Relaxed structures: Pm-3m CsPbF3(110) on Fd-3m Ge(110)

2 cells of CsPbF3(110) on 3 of Ge(110), with [1-10] along [1-1-2]; the film is strained by +2.1% and +2.1% in the plane and −2.0% along its normal. The learned potential PET-MAD placed the film on the substrate, for up to three pairs of terminations. DFT then relaxed up to 6 Å on each side of the interface, with the rest of the substrate held and the rest of the film rigid, and the same atoms of each slab alone.

The interface (12 Cs, 36 F, 66 Ge, 6 H and 12 Pb atoms), relaxed in r2SCAN+rVV10:
132
Lattice="4.0008 5.658 0 -8.0016 5.658 0 0 0 56" pbc="T T F"
H 0.011 1.942 7.283
H -6 5.136 7.279
H -1.999 5.136 7.279
H 2.002 5.136 7.279
H -3.99 7.6 7.283
H 0.011 7.6 7.283
Ge -3.997 2.852 8.525
Ge 0.004 2.852 8.525
Ge -1.997 4.229 8.525
Ge 2.004 4.229 8.525
Ge -3.997 8.509 8.525
Ge -1.997 9.887 8.525
Ge 0.004 1.418 10.496
Ge -5.998 5.659 10.496
Ge -1.997 5.659 10.496
Ge 2.004 5.659 10.496
Ge -3.997 7.076 10.496
Ge 0.004 7.076 10.496
Ge -3.999 2.829 12.499
Ge 0.002 2.829 12.499
Ge -5.999 4.246 12.498
Ge -1.998 4.246 12.498
Ge 2.003 4.246 12.498
Ge -3.999 8.487 12.499
Ge 0 1.415 14.499
Ge -6.001 5.658 14.499
Ge -2 5.658 14.499
Ge 2 5.658 14.499
Ge -4.001 7.072 14.499
Ge 0 7.072 14.499
Ge -4.001 2.829 16.5
Ge 0 2.829 16.5
Ge -6.001 4.244 16.5
Ge -2 4.244 16.5
Ge 2 4.244 16.5
Ge -4.001 8.487 16.5
Ge 0 1.415 18.5
Ge -6.001 5.658 18.5
Ge -2 5.658 18.5
Ge 2 5.658 18.5
Ge -4.001 7.072 18.5
Ge 0 7.072 18.5
Ge -4.001 2.829 20.5
Ge 0 2.829 20.5
Ge -6.001 4.244 20.5
Ge -2 4.244 20.5
Ge 2 4.244 20.5
Ge -4.001 8.487 20.5
Ge 0 1.415 22.501
Ge -6.001 5.658 22.501
Ge -2 5.658 22.501
Ge 2 5.658 22.501
Ge -4.001 7.072 22.501
Ge 0 7.072 22.501
Ge 0.002 2.805 24.522
Ge -1.997 4.236 24.482
Ge 2.005 4.226 24.488
Ge -4 8.462 24.514
Ge -0.007 8.486 24.506
Ge -2.002 9.896 24.508
Ge 1.967 5.778 26.437
Ge 0.081 1.397 26.535
Ge -1.949 5.66 26.458
Ge -4.016 6.972 26.474
Ge -6.008 5.528 26.594
Ge -0.025 7.178 26.568
Ge 1.815 3.991 28.025
Ge -2.007 4.035 28.262
Ge -3.995 8.625 28.311
Ge -5.913 4.272 28.739
Ge -0.033 2.58 28.752
Ge -0.001 8.289 28.774
F -1.849 5.14 29.745
F -4.385 7.653 29.853
Pb -6.121 5.893 31.207
Pb -2.262 3.037 31.538
Cs -2.198 7.172 31.727
Cs 1.954 4.267 31.762
F -4.203 4.838 31.838
F -1.001 1.242 32.204
F -3.164 9.948 32.496
F -1.063 4.386 33.124
F 0.365 7.837 33.137
F -5.181 7.373 33.307
Pb 0.08 5.949 34.719
Pb -3.899 8.729 34.702
Cs 0.122 1.726 34.825
Cs -3.988 4.642 34.807
F 2.172 4.334 34.918
F -1.94 7.013 34.997
F -0.905 4.586 36.355
F -4.906 7.415 36.355
F 1.095 7.415 36.355
F -2.906 10.244 36.355
F 0.095 1.757 38.019
Pb -1.905 3.172 38.019
F -3.906 4.586 38.019
Cs 2.095 4.586 38.019
Pb -5.906 6.001 38.019
Cs -1.906 7.415 38.019
F -0.905 4.586 39.683
F -4.906 7.415 39.683
F 1.095 7.415 39.683
F -2.906 10.244 39.683
Cs 0.095 1.757 41.347
Cs -3.906 4.586 41.347
F 2.095 4.586 41.347
Pb 0.095 6.001 41.347
F -1.906 7.415 41.347
Pb -3.906 8.83 41.347
F -0.905 4.586 43.011
F -4.906 7.415 43.011
F 1.095 7.415 43.011
F -2.906 10.244 43.011
F 0.157 1.816 44.525
F -3.844 4.645 44.525
Cs 2.091 4.59 44.615
Cs -1.91 7.419 44.615
Pb -1.887 3.197 44.671
Pb -5.888 6.027 44.671
F 0.856 7.09 46.033
F -3.144 9.919 46.033
F -0.865 4.647 46.346
F -4.866 7.476 46.346
F 2.327 4.9 47.646
F -1.674 7.729 47.646
Cs 0.174 1.884 47.744
Cs -3.826 4.713 47.744
Pb 0.239 6.234 47.974
Pb -3.762 9.063 47.974
F -2.517 2.323 48.654
F -6.518 5.152 48.654

The strained slab of Pm-3m CsPbF3(110) alone (12 Cs, 36 F and 12 Pb atoms), relaxed in r2SCAN+rVV10:
60
Lattice="4.0008 5.658 0 -8.0016 5.658 0 0 0 32" pbc="T T F"
F -0.58 5.084 7.086
F -4.581 7.913 7.087
Pb -1.815 3.325 7.714
Pb -5.816 6.154 7.715
Cs 2.136 4.673 7.945
Cs -1.865 7.502 7.945
F 0.3 1.958 8.046
F -3.702 4.788 8.046
F 1.06 7.4 9.324
F -2.941 10.229 9.324
F -1.208 4.117 9.663
F -5.209 6.946 9.663
Pb 0.04 5.925 10.994
Pb -3.961 8.755 10.994
Cs 0.015 1.631 11.054
Cs -3.986 4.46 11.054
F 2.101 4.585 11.142
F -1.902 7.415 11.142
F -0.976 4.484 12.64
F -4.977 7.313 12.64
F 1.024 7.313 12.64
F -2.977 10.142 12.64
F 0.024 1.655 14.304
Pb -1.977 3.07 14.304
F -3.977 4.484 14.304
Cs 2.024 4.484 14.304
Pb -5.978 5.899 14.304
Cs -1.977 7.313 14.304
F -0.976 4.484 15.968
F -4.977 7.313 15.968
F 1.024 7.313 15.968
F -2.977 10.142 15.968
Cs 0.024 1.655 17.632
Cs -3.977 4.484 17.632
F 2.024 4.484 17.632
Pb 0.024 5.899 17.632
F -1.977 7.313 17.632
Pb -3.977 8.727 17.632
F -0.976 4.484 19.296
F -4.977 7.313 19.296
F 1.024 7.313 19.296
F -2.977 10.142 19.296
F 0.086 1.714 20.81
F -3.915 4.543 20.81
Cs 2.019 4.488 20.9
Cs -1.982 7.317 20.9
Pb -1.958 3.095 20.956
Pb -5.959 5.924 20.956
F 0.785 6.987 22.318
F -3.216 9.816 22.318
F -0.936 4.545 22.631
F -4.937 7.374 22.631
F 2.256 4.798 23.931
F -1.745 7.627 23.931
Cs 0.103 1.782 24.029
Cs -3.898 4.611 24.029
Pb 0.168 6.132 24.259
Pb -3.833 8.961 24.259
F -2.588 2.22 24.939
F -6.589 5.049 24.939
